Relaxed point defects in PrCuS2 (P21/c)

Each is one defect in a periodic cell, named by the atoms that it adds and removes. Nearby atoms may have rearranged, and its site needn't be the most stable one. Unless it was free, the lattice is the bulk crystal's, which may come from another functional.

One S vacancy (Cu16Pr16S31), relaxed in r2SCAN:
63
Lattice="-5.5768 7.2417 -6.8761 -5.5768 -7.2417 -6.8761 -7.5548 -21.725 6.7795" pbc="T T T"
Pr -10.225 0.361 -11.675
Cu -8.811 -2.464 -10.677
S -12.249 -5.235 -10.322
S -9.106 0.787 -8.767
S -9.164 -6.404 -8.749
S -8.054 -2.809 -8.421
Pr -10.711 -3.985 -8.259
Cu -15.895 -15.65 -7.313
Cu -9.292 -1.167 -7.265
S -11.5 -8.871 -7.089
S -12.722 -12.858 -6.913
S -6.178 -5.627 -6.868
S -6.165 1.641 -6.856
Cu -8.402 -6.165 -6.463
Pr -13.639 -17.697 -5.549
Pr -7.069 -10.441 -5.549
Pr -7.021 -3.294 -5.502
S -16.261 -18.94 -5.352
S -9.646 -4.467 -5.368
S -9.655 -11.714 -5.346
S -15.143 -15.284 -5.096
S -8.498 -0.861 -4.978
S -8.529 -8.032 -4.925
Pr -11.169 -6.885 -4.91
Pr -11.194 -14.108 -4.846
Pr -4.597 0.444 -4.781
Cu -4.125 -2.616 -4.163
Cu -9.8 -16.958 -3.868
Cu -9.797 -9.662 -3.853
S -13.217 -19.756 -3.52
S -12.053 -16.471 -3.519
S -13.236 -12.498 -3.51
S -5.488 -9.237 -3.464
S -6.649 -5.188 -3.412
Cu -15.433 -19.134 -3.072
Cu -8.926 -11.98 -3.095
Cu -8.933 -4.785 -3.114
Cu -4.464 -1.324 -2.166
Pr -14.054 -22.095 -2.141
Pr -7.582 -14.82 -2.101
Pr -7.554 -7.622 -2.118
S -10.165 -20.88 -1.945
S -10.174 -13.619 -1.938
S -9.081 -17.257 -1.607
S -9.088 -10.031 -1.582
S -2.51 -2.793 -1.575
Pr -11.706 -18.488 -1.455
Pr -11.72 -11.238 -1.448
Pr -5.041 -4.104 -1.339
Cu -10.316 -15.657 -0.43
S -12.565 -16.112 -0.111
S -12.558 -23.377 0.004
S -7.186 -12.829 -0.03
S -5.976 -8.873 -0.043
Cu -9.429 -13.356 0.316
Cu -9.37 -20.633 0.357
Cu -2.831 -6.105 0.382
Pr -8.008 -17.716 1.24
S -10.621 -18.925 1.443
S -9.565 -15.31 1.811
S -6.481 -16.47 3.329
Cu -9.928 -19.279 3.686
Pr -8.548 -22.135 4.702
